Relaxed point defects in Ca5In2Sb6 (Pbam)

Each is one defect in a periodic cell, named by the atoms that it adds and removes. Nearby atoms may have rearranged, and its site needn't be the most stable one. Unless it was free, the lattice is the bulk crystal's, which may come from another functional.

One interstitial In atom (Ca30In13Sb36, charge -3), relaxed in r2SCAN+rVV10:
79
Lattice="-12.0851 0 0 0 0 -13.693 0 -14.2334 0" pbc="T T T"
Sb -8.052 -9.496 -13.635
Ca -2.025 -7.298 -13.555
Sb -4.025 -4.727 -13.639
Ca -1.077 -3.482 -13.568
Ca -10.088 -6.918 -13.526
Sb -9.764 -13.47 -11.543
Sb -6.514 -1.321 -11.45
Sb -5.451 -12.837 -11.414
In -0.223 -12.143 -11.422
In -7.941 -11.289 -11.446
In -2.396 -10.179 -11.379
Sb -11.837 -9.015 -11.421
Sb -4.371 -8.276 -11.401
Sb -7.873 -5.774 -11.408
Sb -0.266 -5.623 -11.398
In -10.072 -3.926 -11.418
In -4.075 -2.949 -11.437
Sb -1.879 -1.077 -11.446
Ca -2.051 -7.296 -9.259
Ca -10.088 -6.927 -9.313
Ca -1.098 -3.443 -9.277
Sb -8.063 -9.573 -9.169
Sb -4.075 -4.669 -9.176
Ca -5.038 -10.621 -9.1
Ca -6.115 -7.085 -9.091
Ca -7.129 -3.562 -9.145
Sb -10.078 -2.343 -9.087
Ca -3.961 -0.269 -9.091
Ca -0.009 -0.013 -9.064
Ca -8.046 -14.015 -8.993
Sb -2.083 -11.847 -8.995
Ca -10.99 -10.689 -8.907
Sb -4.203 -8.35 -6.878
Sb -7.942 -5.829 -6.893
Sb -0.53 -5.656 -6.912
In -10.162 -4.064 -6.87
In -4.056 -3.059 -6.855
Sb -10.205 -12.961 -6.804
Sb -5.538 -12.845 -6.817
In -7.971 -11.181 -6.821
In -1.997 -10.094 -6.776
Sb -11.672 -8.427 -6.846
Sb -6.47 -1.416 -6.791
Sb -1.831 -1.306 -6.818
Ca -10.993 -10.672 -4.586
Sb -8.035 -9.466 -4.597
Ca -2.106 -7.258 -4.586
Ca -6.05 -7.1 -4.57
Ca -9.995 -6.871 -4.608
Sb -4.057 -4.742 -4.615
Ca -1.093 -3.523 -4.564
Sb -10.112 -2.441 -4.559
Ca -8.032 -14.051 -4.453
Sb -1.964 -11.789 -4.53
Ca -4.916 -10.535 -4.506
Ca -7.18 -3.712 -4.528
Ca 0 -0.006 -4.546
Ca -4.043 -0.243 -4.416
Sb -10.216 -12.885 -2.351
Sb -5.511 -12.539 -2.281
In -7.937 -11.094 -2.299
In -1.977 -10.06 -2.297
Sb -11.635 -8.425 -2.312
Sb -4.119 -8.205 -2.253
Sb -8.005 -6.024 -2.277
Sb -0.479 -5.688 -2.255
In -10.096 -4.109 -2.273
In -4.082 -3.161 -2.291
Sb -6.492 -1.722 -2.343
Sb -1.825 -1.367 -2.294
Ca -7.898 -14.041 -0.338
Ca -10.917 -10.684 -0.226
Ca -4.065 -0.286 -0.163
Sb -2.033 -11.87 -0.083
Ca -4.995 -10.53 -0.054
Ca -7.129 -3.663 -0.074
Sb -10.036 -2.368 -0.063
Ca -12.052 -0.048 -0.136
Ca -6.094 -7.071 -0.048

One interstitial In atom (Ca30In13Sb36, charge +2, atomic moments summing to 0.5 μB), relaxed in r2SCAN+rVV10:
79
Lattice="-12.0851 0 0 0 0 -13.693 0 -14.2334 0" pbc="T T T"
Ca -0.045 -14.141 -13.681
Sb -10.293 -12.822 -11.435
Sb -5.603 -12.754 -11.436
In -8.022 -11.104 -11.43
In -2.004 -10.166 -11.437
Sb -4.375 -8.57 -11.434
Sb -11.705 -8.449 -11.431
In -3.325 -5.865 -11.445
Sb -7.874 -5.764 -11.437
Sb -0.356 -5.692 -11.429
In -9.977 -3.877 -11.434
In -4.249 -2.824 -11.446
Sb -1.886 -1.276 -11.435
Sb -6.654 -1.247 -11.436
Ca -0.043 -14.14 -9.184
Ca -7.222 -3.502 -9.157
Ca -8.224 -13.897 -9.124
Sb -2.003 -11.726 -9.121
Ca -11.001 -10.656 -9.134
Ca -5.026 -10.624 -9.054
Sb -8.046 -9.46 -9.141
Ca -6.077 -7.052 -9.099
Ca -9.96 -6.832 -9.134
Sb -4.179 -4.541 -9.066
Ca -1.135 -3.449 -9.132
Sb -10.185 -2.324 -9.115
Ca -3.953 -0.122 -9.134
Ca -1.995 -7.508 -9.01
Sb -10.315 -12.846 -6.867
In -8.08 -11.106 -6.852
Sb -11.653 -8.415 -6.852
Sb -4.245 -8.366 -6.852
Sb -7.881 -5.71 -6.871
Sb -0.469 -5.687 -6.862
In -10.135 -4.011 -6.861
Sb -6.535 -1.309 -6.872
Sb -1.819 -1.208 -6.866
Sb -5.668 -12.81 -6.844
In -2.006 -10.101 -6.823
In -4.074 -2.851 -6.746
Ca 0 -14.164 -4.586
Ca -8.217 -13.939 -4.586
Sb -1.979 -11.757 -4.585
Ca -11.006 -10.651 -4.586
Ca -4.994 -10.572 -4.585
Sb -8.043 -9.453 -4.581
Ca -2.145 -7.264 -4.588
Ca -6.079 -7.043 -4.589
Ca -9.96 -6.821 -4.589
Sb -4.085 -4.647 -4.601
Ca -7.162 -3.525 -4.591
Ca -1.1 -3.448 -4.591
Sb -10.143 -2.359 -4.587
Ca -3.916 -0.069 -4.586
In -2.008 -10.096 -2.353
In -4.069 -2.856 -2.449
Sb -10.314 -12.852 -2.303
Sb -5.675 -12.809 -2.337
In -8.086 -11.103 -2.31
Sb -11.657 -8.409 -2.32
Sb -4.247 -8.364 -2.324
Sb -7.883 -5.711 -2.309
Sb -0.472 -5.684 -2.314
In -10.135 -4.01 -2.315
Sb -6.525 -1.312 -2.305
Sb -1.819 -1.209 -2.306
Ca -2.002 -7.509 -0.167
Ca -8.223 -13.896 -0.05
Sb -2.003 -11.726 -0.062
Ca -5.027 -10.624 -0.121
Ca -6.081 -7.053 -0.079
Sb -4.179 -4.546 -0.133
Sb -10.187 -2.323 -0.058
Ca -11.002 -10.651 -0.042
Sb -8.048 -9.458 -0.022
Ca -9.965 -6.829 -0.039
Ca -7.224 -3.5 -0.029
Ca -1.136 -3.448 -0.041
Ca -3.952 -0.119 -0.048

One interstitial In atom (Ca30In13Sb36, charge -2, atomic moments summing to 0.5 μB), relaxed in r2SCAN+rVV10:
79
Lattice="-12.0851 0 0 0 0 -13.693 0 -14.2334 0" pbc="T T T"
Sb -8.061 -9.497 -13.633
Ca -2.049 -7.284 -13.566
Sb -4.033 -4.72 -13.641
Ca -1.074 -3.494 -13.575
Ca -10.076 -6.91 -13.539
Sb -9.806 -13.497 -11.518
Sb -5.506 -12.849 -11.421
In -0.169 -12.053 -11.442
In -7.991 -11.284 -11.44
In -2.384 -10.133 -11.403
Sb -11.799 -8.988 -11.422
Sb -4.392 -8.28 -11.396
Sb -7.856 -5.767 -11.407
Sb -0.286 -5.644 -11.398
In -10.075 -3.956 -11.425
In -4.08 -2.947 -11.445
Sb -6.526 -1.324 -11.444
Sb -1.872 -1.106 -11.443
Ca -10.067 -6.914 -9.31
Ca -1.093 -3.464 -9.269
Sb -8.055 -9.569 -9.163
Ca -2.084 -7.282 -9.246
Sb -4.075 -4.656 -9.182
Sb -2.058 -11.853 -9.054
Ca -5.04 -10.635 -9.117
Ca -6.107 -7.08 -9.076
Ca -7.13 -3.567 -9.14
Sb -10.08 -2.367 -9.095
Ca -3.962 -0.281 -9.098
Ca 0.001 -0.03 -9.051
Ca -8.054 -14.022 -8.979
Ca -10.963 -10.665 -8.891
Sb -4.206 -8.404 -6.88
Sb -7.93 -5.815 -6.885
Sb -0.517 -5.682 -6.904
In -10.151 -4.062 -6.864
In -4.047 -3.065 -6.851
Sb -10.214 -12.952 -6.806
Sb -5.546 -12.847 -6.807
In -7.978 -11.178 -6.815
In -1.965 -10.107 -6.802
Sb -11.659 -8.398 -6.845
Sb -6.448 -1.389 -6.794
Sb -1.83 -1.308 -6.82
Ca -10.979 -10.681 -4.572
Sb -8.033 -9.47 -4.589
Ca -2.112 -7.278 -4.581
Ca -6.05 -7.106 -4.569
Ca -9.98 -6.86 -4.598
Sb -4.056 -4.751 -4.616
Ca -1.096 -3.523 -4.566
Sb -10.113 -2.44 -4.558
Ca -8.037 -14.054 -4.45
Sb -1.954 -11.786 -4.54
Ca -4.915 -10.541 -4.488
Ca -7.174 -3.707 -4.519
Ca -0.002 -0.01 -4.539
Ca -4.04 -0.237 -4.404
Sb -10.213 -12.889 -2.343
Sb -5.495 -12.542 -2.267
In -7.924 -11.1 -2.292
In -1.984 -10.059 -2.298
Sb -11.64 -8.408 -2.322
Sb -7.996 -6.018 -2.276
Sb -0.489 -5.692 -2.255
In -10.092 -4.11 -2.276
In -4.092 -3.164 -2.296
Sb -6.492 -1.711 -2.345
Sb -1.826 -1.382 -2.296
Sb -4.12 -8.203 -2.247
Ca -7.909 -14.042 -0.333
Ca -10.921 -10.655 -0.26
Ca -4.071 -0.29 -0.166
Ca -12.065 -0.057 -0.151
Sb -2.045 -11.868 -0.075
Ca -7.132 -3.657 -0.085
Sb -10.048 -2.381 -0.059
Ca -5.012 -10.525 -0.047
Ca -6.097 -7.069 -0.049

One interstitial Sb atom (Ca30In12Sb37, charge +1), relaxed in r2SCAN+rVV10:
79
Lattice="-12.0851 0 0 0 0 -13.693 0 -14.2334 0" pbc="T T T"
Sb -7.997 -9.533 -13.688
Ca -9.936 -6.94 -13.663
Sb -4.029 -4.692 -13.676
Ca -10.989 -10.716 -13.648
Ca -2.081 -7.394 -13.636
Sb -10.231 -12.923 -11.423
Sb -5.585 -12.91 -11.425
In -7.995 -11.198 -11.418
In -2.037 -10.21 -11.422
Sb -11.717 -8.524 -11.422
Sb -4.251 -8.45 -11.422
Sb -7.675 -5.913 -11.428
Sb -0.244 -5.676 -11.414
In -9.78 -4.161 -11.441
In -4.133 -2.962 -11.43
Sb -11.955 -2.06 -11.408
Sb -6.607 -1.374 -11.438
Sb -2.335 -0.733 -11.403
Ca -10.991 -10.711 -9.194
Ca -2.085 -7.402 -9.201
Ca -9.935 -6.933 -9.189
Sb -4.041 -4.697 -9.189
Ca -7.043 -3.607 -9.163
Ca -0.001 -14.163 -9.087
Ca -8.172 -13.952 -9.135
Sb -2.001 -11.817 -9.111
Ca -4.975 -10.656 -9.131
Sb -8.002 -9.532 -9.147
Ca -5.982 -7.15 -9.069
Ca -1.11 -3.659 -8.997
Sb -10.067 -2.438 -9.028
Ca -4.058 -0.189 -8.925
In -8.072 -11.152 -6.854
Sb -11.598 -8.511 -6.881
Sb -7.851 -5.787 -6.874
In -4.087 -3.072 -6.865
Sb -6.535 -1.387 -6.855
Sb -1.825 -1.347 -6.856
Sb -10.281 -12.912 -6.85
Sb -5.687 -12.852 -6.799
In -1.95 -10.164 -6.848
Sb -4.191 -8.445 -6.847
Sb -0.475 -5.83 -6.816
In -10.157 -4.181 -6.784
Ca -8.198 -14 -4.576
Sb -1.973 -11.815 -4.572
Ca -11.008 -10.715 -4.58
Ca -4.946 -10.631 -4.577
Sb -8.018 -9.524 -4.573
Ca -2.146 -7.386 -4.565
Ca -6.034 -7.132 -4.576
Ca -9.939 -6.955 -4.578
Sb -4.082 -4.722 -4.587
Ca -7.145 -3.603 -4.581
Ca -1.112 -3.549 -4.573
Sb -10.143 -2.434 -4.581
Ca -3.909 -0.211 -4.572
Ca -0.018 -0.002 -4.578
Sb -5.675 -12.848 -2.359
In -10.138 -4.178 -2.375
Sb -10.288 -12.901 -2.31
In -8.071 -11.149 -2.291
In -1.945 -10.169 -2.289
Sb -11.59 -8.521 -2.272
Sb -4.191 -8.453 -2.295
Sb -7.853 -5.81 -2.293
Sb -0.461 -5.834 -2.328
In -4.075 -3.072 -2.308
Sb -6.518 -1.38 -2.315
Sb -1.816 -1.345 -2.294
Ca -4.043 -0.183 -0.223
Ca -12.061 -14.189 -0.066
Ca -5.979 -7.148 -0.081
Ca -1.082 -3.657 -0.145
Sb -10.035 -2.446 -0.14
Ca -8.165 -13.95 -0.036
Sb -1.987 -11.832 -0.03
Ca -4.967 -10.66 -0.014
Ca -7.04 -3.612 -0.023

One interstitial Sb atom (Ca30In12Sb37, charge +3), loosely relaxed in r2SCAN+rVV10:
79
Lattice="-12.0851 0 0 0 0 -13.693 0 -14.2334 0" pbc="T T T"
Ca -6.024 -7.114 -13.684
Sb -5.621 -12.91 -11.492
Sb -0.446 -5.738 -11.455
In -4.143 -3.183 -11.464
Sb -2.528 -13.195 -11.378
Sb -10.261 -12.932 -11.429
In -8.115 -11.091 -11.405
In -1.882 -10.051 -11.417
Sb -4.212 -8.482 -11.432
Sb -11.565 -8.444 -11.407
Sb -7.833 -5.762 -11.426
In -10.099 -4.071 -11.418
Sb -1.677 -1.632 -11.436
Sb -6.463 -1.402 -11.415
Ca -6.022 -7.104 -9.168
Ca -8.184 -14.022 -9.101
Ca -10.929 -10.697 -9.134
Ca -4.946 -10.652 -9.148
Sb -7.978 -9.52 -9.103
Ca -2.117 -7.326 -9.142
Ca -9.917 -6.861 -9.132
Sb -4.048 -4.696 -9.123
Ca -7.139 -3.609 -9.109
Sb -10.112 -2.422 -9.136
Ca -12.06 -0.009 -9.08
Sb -1.908 -11.734 -8.955
Ca -1.024 -3.617 -9.014
Ca -4.113 -0.509 -8.999
Sb -10.258 -12.913 -6.86
Sb -5.603 -12.869 -6.889
Sb -4.243 -8.427 -6.87
Sb -7.841 -5.804 -6.865
Sb -0.383 -5.79 -6.853
Sb -1.827 -1.319 -6.864
In -8.013 -11.192 -6.834
Sb -11.597 -8.499 -6.847
In -10.068 -4.066 -6.845
In -4.064 -3.069 -6.822
Sb -6.488 -1.376 -6.829
In -1.964 -10.003 -6.666
Ca -8.202 -14.024 -4.576
Sb -1.968 -11.841 -4.57
Ca -10.975 -10.731 -4.579
Ca -4.969 -10.648 -4.601
Sb -8.016 -9.534 -4.565
Ca -2.155 -7.246 -4.588
Ca -6.064 -7.123 -4.586
Ca -9.924 -6.887 -4.577
Sb -4.08 -4.724 -4.589
Ca -7.144 -3.613 -4.579
Ca -1.083 -3.531 -4.595
Sb -10.124 -2.426 -4.57
Ca -3.925 -0.22 -4.61
Ca -12.076 -0.011 -4.599
In -1.96 -10.018 -2.459
Sb -5.623 -12.881 -2.359
Sb -0.371 -5.797 -2.363
In -4.083 -3.05 -2.359
Sb -10.277 -12.915 -2.31
In -8.026 -11.2 -2.306
Sb -11.59 -8.508 -2.287
Sb -4.242 -8.421 -2.318
Sb -7.835 -5.805 -2.288
In -10.063 -4.075 -2.302
Sb -6.518 -1.384 -2.307
Sb -1.843 -1.306 -2.333
Sb -1.894 -11.728 -0.167
Ca -1.038 -3.611 -0.192
Ca -4.075 -0.399 -0.205
Ca -8.226 -14.039 -0.063
Ca -4.933 -10.653 -0.068
Sb -4.04 -4.715 -0.093
Ca -12.072 -0.012 -0.101
Ca -10.932 -10.698 -0.013
Sb -7.969 -9.539 -0.029
Ca -2.112 -7.34 -0.05
Ca -9.924 -6.866 -0.01
Ca -7.141 -3.609 -0.042
Sb -10.129 -2.431 -0.009

One interstitial Sb atom (Ca30In12Sb37, charge -1), relaxed in r2SCAN+rVV10:
79
Lattice="-12.0851 0 0 0 0 -13.693 0 -14.2334 0" pbc="T T T"
Sb -8.009 -9.533 -13.663
Sb -3.986 -4.626 -13.657
Ca -11.023 -10.751 -13.601
Ca -2.048 -7.342 -13.635
Ca -9.952 -6.918 -13.64
Ca -0.043 -0.109 -13.633
Sb -0.542 -2.235 -11.46
Sb -10.265 -12.987 -11.423
Sb -5.632 -12.934 -11.421
In -8.03 -11.243 -11.416
In -2.007 -10.238 -11.425
Sb -11.748 -8.5 -11.418
Sb -4.217 -8.459 -11.426
Sb -7.77 -5.845 -11.421
Sb -0.387 -5.53 -11.439
In -9.921 -4.038 -11.409
In -4.048 -2.83 -11.431
Sb -6.664 -1.384 -11.417
Sb -2.595 -0.352 -11.406
Ca -11.024 -10.751 -9.236
Sb -8.009 -9.533 -9.168
Ca -2.047 -7.342 -9.224
Ca -9.947 -6.919 -9.197
Sb -3.985 -4.623 -9.209
Ca -0.049 -0.112 -9.242
Ca -8.201 -14.025 -9.114
Sb -2.003 -11.869 -9.111
Ca -4.965 -10.659 -9.144
Ca -5.964 -7.114 -9.141
Ca -7.042 -3.608 -9.12
Sb -9.978 -2.463 -9.011
Ca -0.961 -3.647 -8.837
Ca -4.11 -0.206 -8.831
Sb -10.329 -12.928 -6.887
In -8.123 -11.157 -6.872
In -1.919 -10.163 -6.885
Sb -11.533 -8.56 -6.867
Sb -4.169 -8.435 -6.877
Sb -7.788 -5.865 -6.856
Sb -5.706 -12.808 -6.772
Sb -0.35 -5.868 -6.809
In -10.004 -4.149 -6.799
In -4.05 -3.074 -6.841
Sb -6.492 -1.366 -6.805
Sb -1.817 -1.308 -6.822
Ca -8.219 -13.988 -4.572
Sb -1.955 -11.785 -4.574
Ca -10.983 -10.745 -4.578
Ca -4.912 -10.611 -4.573
Sb -7.99 -9.546 -4.571
Ca -2.102 -7.413 -4.587
Ca -5.998 -7.152 -4.581
Ca -9.887 -6.961 -4.573
Sb -4.032 -4.748 -4.586
Ca -7.101 -3.625 -4.574
Ca -1.065 -3.559 -4.588
Sb -10.108 -2.45 -4.561
Ca -3.905 -0.179 -4.582
Ca -0.001 -0.004 -4.573
Sb -5.704 -12.817 -2.387
Sb -0.333 -5.884 -2.383
Sb -10.325 -12.916 -2.268
In -8.113 -11.154 -2.268
In -1.921 -10.153 -2.265
Sb -11.521 -8.574 -2.273
Sb -4.171 -8.424 -2.275
Sb -7.778 -5.872 -2.295
In -9.99 -4.153 -2.333
In -4.073 -3.073 -2.328
Sb -6.511 -1.371 -2.325
Sb -1.841 -1.302 -2.338
Ca -0.976 -3.656 -0.37
Ca -4.11 -0.201 -0.301
Sb -9.973 -2.466 -0.12
Ca -8.201 -14.022 -0.032
Sb -2 -11.866 -0.048
Ca -4.966 -10.662 -0.012
Ca -5.968 -7.115 -0.009
Ca -7.043 -3.614 -0.024

One interstitial Sb atom (Ca30In12Sb37, charge -3), loosely relaxed in r2SCAN+rVV10:
79
Lattice="-12.0851 0 0 0 0 -13.693 0 -14.2334 0" pbc="T T T"
Ca -0.048 -0.005 -13.671
Ca -8.139 -14.043 -13.634
Sb -2.06 -11.805 -13.607
Ca -5.962 -7.244 -13.629
Ca -7.093 -3.657 -13.599
Sb -10.068 -2.382 -13.628
Ca -3.995 -0.218 -13.602
Sb -3.365 -7.49 -11.493
Sb -10.334 -12.969 -11.402
Sb -5.625 -12.632 -11.394
In -8.183 -11.15 -11.409
In -1.918 -9.966 -11.439
Sb -5.413 -9.373 -11.403
Sb -11.39 -8.507 -11.441
Sb -7.878 -5.95 -11.438
Sb -0.379 -5.82 -11.418
In -10.075 -4.138 -11.426
In -4.03 -3.151 -11.424
Sb -6.381 -1.415 -11.391
Sb -1.824 -1.346 -11.399
Ca -8.173 -14.067 -9.178
Sb -2.026 -11.724 -9.183
Ca -5.967 -7.248 -9.22
Ca -7.102 -3.682 -9.23
Ca -3.981 -0.236 -9.202
Ca -11.065 -10.733 -9.115
Ca -9.925 -6.909 -9.107
Sb -4.016 -4.775 -9.093
Ca -1.06 -3.563 -9.129
Sb -10.114 -2.452 -9.144
Ca -0.059 -0.01 -9.14
Sb -8.147 -9.579 -9.002
Ca -5.049 -10.764 -8.762
Ca -1.904 -7.34 -8.848
Sb -10.3 -13.031 -6.866
In -4.095 -3.071 -6.863
Sb -6.571 -1.494 -6.871
Sb -1.866 -1.309 -6.874
Sb -5.682 -13.004 -6.784
In -8.106 -11.274 -6.791
In -1.941 -10.18 -6.805
Sb -11.592 -8.485 -6.8
Sb -4.168 -8.411 -6.778
Sb -7.809 -5.838 -6.848
In -10.018 -4.074 -6.842
Sb -0.358 -5.703 -6.73
Ca -8.183 -14.102 -4.583
Sb -2.017 -11.915 -4.608
Ca -4.957 -10.681 -4.563
Sb -8.025 -9.582 -4.55
Sb -4.045 -4.689 -4.551
Ca -7.124 -3.643 -4.555
Sb -10.088 -2.406 -4.59
Ca -3.943 -0.309 -4.584
Ca -0.023 -0.049 -4.575
Ca -11.015 -10.822 -4.53
Ca -6.025 -7.137 -4.532
Ca -1.102 -3.445 -4.495
Ca -1.993 -7.297 -4.415
Ca -10.036 -6.908 -4.399
Sb -5.685 -12.992 -2.369
Sb -10.236 -13.189 -2.287
In -8.145 -11.312 -2.332
In -1.942 -10.298 -2.307
Sb -11.64 -8.815 -2.344
Sb -4.185 -8.465 -2.318
Sb -7.795 -5.792 -2.257
Sb -0.339 -5.414 -2.332
In -10.032 -3.976 -2.256
In -4.057 -3.005 -2.269
Sb -6.551 -1.472 -2.263
Sb -1.928 -1.126 -2.255
Ca -1.786 -7.314 -0.421
Ca -5.055 -10.781 -0.346
Ca -10.01 -6.945 -0.174
Ca -11.063 -10.806 -0.098
Sb -8.137 -9.602 -0.131
Sb -4.006 -4.749 -0.071
Ca -1.055 -3.489 -0.057

One interstitial Sb atom (Ca30In12Sb37, charge +2, atomic moments summing to 0.5 μB), loosely relaxed in r2SCAN+rVV10:
79
Lattice="-12.0851 0 0 0 0 -13.693 0 -14.2334 0" pbc="T T T"
Ca -6.042 -7.115 -13.683
Sb -5.645 -12.814 -11.466
In -4.048 -3.149 -11.453
Sb -2.256 -13.43 -11.397
Sb -10.31 -12.912 -11.425
In -8.084 -11.165 -11.418
In -1.941 -10.119 -11.432
Sb -4.221 -8.468 -11.438
Sb -11.635 -8.449 -11.42
Sb -7.856 -5.784 -11.429
Sb -0.467 -5.708 -11.447
In -10.107 -4.071 -11.423
Sb -1.475 -1.846 -11.431
Sb -6.376 -1.363 -11.417
Ca -10.96 -10.705 -9.156
Ca -2.121 -7.341 -9.158
Ca -6.042 -7.113 -9.175
Ca -8.178 -13.994 -9.144
Ca -4.975 -10.647 -9.146
Sb -8.014 -9.523 -9.135
Ca -9.934 -6.879 -9.145
Sb -4.059 -4.71 -9.126
Ca -7.12 -3.596 -9.148
Sb -10.096 -2.424 -9.133
Ca -12.049 -0.013 -9.074
Sb -1.947 -11.769 -8.991
Ca -4.097 -0.379 -9.044
Ca -1.021 -3.644 -8.943
Sb -10.254 -12.915 -6.858
Sb -5.622 -12.854 -6.872
Sb -4.241 -8.409 -6.87
Sb -7.836 -5.792 -6.874
Sb -6.51 -1.363 -6.851
Sb -1.847 -1.303 -6.863
In -8.029 -11.166 -6.848
Sb -11.601 -8.52 -6.847
Sb -0.38 -5.813 -6.825
In -10.063 -4.07 -6.847
In -4.088 -3.05 -6.849
In -1.979 -10.027 -6.699
Ca -8.196 -14.008 -4.578
Sb -1.973 -11.835 -4.574
Ca -10.971 -10.739 -4.576
Ca -4.975 -10.64 -4.598
Sb -8.016 -9.521 -4.566
Ca -2.174 -7.25 -4.58
Ca -6.064 -7.103 -4.593
Ca -9.916 -6.887 -4.581
Sb -4.085 -4.692 -4.586
Ca -7.141 -3.592 -4.584
Ca -1.102 -3.513 -4.589
Sb -10.132 -2.422 -4.574
Ca -3.939 -0.213 -4.598
Ca -12.082 -0.004 -4.59
Sb -5.636 -12.866 -2.354
In -1.979 -10.032 -2.442
Sb -0.36 -5.809 -2.376
Sb -10.267 -12.921 -2.301
In -8.037 -11.179 -2.295
Sb -11.604 -8.521 -2.301
Sb -4.252 -8.416 -2.313
Sb -7.825 -5.797 -2.292
In -10.045 -4.072 -2.305
In -4.098 -3.025 -2.335
Sb -6.536 -1.369 -2.297
Sb -1.859 -1.281 -2.313
Ca -1.025 -3.63 -0.252
Sb -1.942 -11.772 -0.162
Ca -4.971 -10.647 -0.06
Sb -4.05 -4.713 -0.083
Ca -4.078 -0.297 -0.146
Ca -12.049 -0.016 -0.074
Ca -8.189 -14.001 -0.009
Ca -10.959 -10.708 -0.002
Sb -8.009 -9.53 -0.012
Ca -2.121 -7.333 -0.032
Ca -9.935 -6.885 -0.014
Ca -7.115 -3.595 -0.008
Sb -10.094 -2.426 -0.02

Ca in place of one In atom (Ca31In11Sb36, charge +1), relaxed in r2SCAN+rVV10:
78
Lattice="-12.0851 0 0 0 0 -13.693 0 -14.2334 0" pbc="T T T"
Ca -10.999 -10.714 -13.653
Ca -4.969 -10.643 -13.685
Sb -8.031 -9.526 -13.67
Ca -3.893 -0.239 -13.689
Ca -2.166 -7.332 -13.644
Ca -6.063 -7.105 -13.586
Ca -9.953 -6.835 -13.635
Sb -10.264 -12.98 -11.408
Sb -5.619 -12.918 -11.424
In -8.032 -11.219 -11.418
In -1.98 -10.173 -11.414
Sb -4.232 -8.482 -11.414
Sb -11.695 -8.445 -11.405
Sb -0.428 -5.713 -11.41
Sb -7.908 -5.633 -11.411
Ca -10.173 -3.538 -11.412
In -4.057 -3.069 -11.408
Sb -6.52 -1.414 -11.412
Sb -1.716 -1.423 -11.405
Ca -10.999 -10.715 -9.165
Sb -8.034 -9.53 -9.162
Ca -2.166 -7.328 -9.19
Ca -6.066 -7.106 -9.237
Ca -9.951 -6.83 -9.175
Ca -8.192 -14.021 -9.1
Sb -1.974 -11.827 -9.139
Ca -4.972 -10.647 -9.146
Sb -4.077 -4.69 -9.097
Ca -3.889 -0.237 -9.133
Ca -0.001 -0.001 -9.098
Ca -7.144 -3.598 -9.048
Ca -1.097 -3.535 -9.023
Sb -10.104 -2.33 -8.72
Sb -5.598 -12.869 -6.862
In -8.018 -11.167 -6.872
In -2.007 -10.154 -6.866
Sb -11.658 -8.488 -6.861
Sb -4.253 -8.44 -6.881
Sb -10.284 -12.865 -6.835
Sb -7.829 -5.855 -6.834
Sb -0.454 -5.793 -6.815
In -4.096 -3.015 -6.821
Sb -6.513 -1.342 -6.807
Sb -1.841 -1.303 -6.816
In -10.097 -4.214 -6.724
Ca 0.001 -14.215 -4.559
Ca -8.198 -13.959 -4.558
Sb -1.97 -11.797 -4.574
Ca -11 -10.689 -4.574
Ca -4.951 -10.628 -4.569
Sb -7.998 -9.542 -4.574
Ca -2.172 -7.393 -4.57
Ca -6.021 -7.139 -4.561
Ca -9.911 -6.969 -4.559
Sb -4.069 -4.706 -4.562
Ca -7.13 -3.624 -4.561
Ca -1.112 -3.516 -4.555
Sb -10.119 -2.431 -4.553
Ca -3.902 -0.181 -4.558
In -10.105 -4.217 -2.394
Sb -5.602 -12.859 -2.284
Sb -10.294 -12.845 -2.289
In -8.026 -11.155 -2.271
In -1.998 -10.16 -2.269
Sb -11.644 -8.505 -2.257
Sb -4.241 -8.438 -2.257
Sb -7.829 -5.85 -2.291
Sb -0.453 -5.808 -2.312
In -4.083 -3.019 -2.3
Sb -6.494 -1.34 -2.318
Sb -1.836 -1.296 -2.296
Sb -10.105 -2.319 -0.406
Ca -7.146 -3.598 -0.081
Ca -1.09 -3.539 -0.098
Ca -8.201 -14.017 -0.044
Sb -1.976 -11.83 -0.002
Sb -4.073 -4.691 -0.024
Ca -0.001 -0.001 -0.018
